Relaxed crystal structures

Y3CdO (Pm-3m), relaxed in r2SCAN:
{"group": "Pm-3m", "cell": {"a": 4.778}, "sites": [["Y", "3c", 0, 0.5, 0.5], ["Cd", "1a", 0, 0, 0], ["O", "1b", 0.5, 0.5, 0.5]]}

Ti3ON (R3m), relaxed in r2SCAN:
{"group": "R3m", "cell": {"a": 2.982, "c": 21.753}, "sites": [["Ti", "3a", 0, 0, 0], ["Ti", "3a", 0, 0, 0.7744], ["Ti", "3a", 0, 0, 0.2142], ["N", "3a", 0, 0, 0.3865], ["O", "3a", 0, 0, 0.6067]]}

Ti3ON (Imm2), relaxed in r2SCAN:
{"group": "Imm2", "cell": {"a": 2.951, "b": 4.218, "c": 8.991}, "sites": [["Ti", "2b", 0, 0.5, 0.997], ["Ti", "2b", 0, 0.5, 0.337], ["Ti", "2b", 0, 0.5, 0.6801], ["N", "2a", 0, 0, 0.3382], ["O", "2a", 0, 0, 0.6675]]}

Ti3CO (R3m), relaxed in r2SCAN:
{"group": "R3m", "cell": {"a": 3.009, "c": 21.965}, "sites": [["Ti", "3a", 0, 0, 0], ["Ti", "3a", 0, 0, 0.7752], ["Ti", "3a", 0, 0, 0.2132], ["C", "3a", 0, 0, 0.3859], ["O", "3a", 0, 0, 0.6052]]}

Ti3CO (Imm2), relaxed in r2SCAN:
{"group": "Imm2", "cell": {"a": 3.034, "b": 4.162, "c": 9.245}, "sites": [["Ti", "2b", 0, 0.5, 0.997], ["Ti", "2b", 0, 0.5, 0.3289], ["Ti", "2b", 0, 0.5, 0.6853], ["C", "2a", 0, 0, 0.3396], ["O", "2a", 0, 0, 0.6667]]}

Ti3CO (P3m1), relaxed in r2SCAN:
{"group": "P3m1", "cell": {"a": 2.998, "c": 7.445}, "sites": [["Ti", "1a", 0, 0, 0], ["Ti", "1c", "2/3", "1/3", 0.3166], ["Ti", "1b", "1/3", "2/3", 0.6378], ["C", "1b", "1/3", "2/3", 0.1557], ["O", "1c", "2/3", "1/3", 0.8184]]}
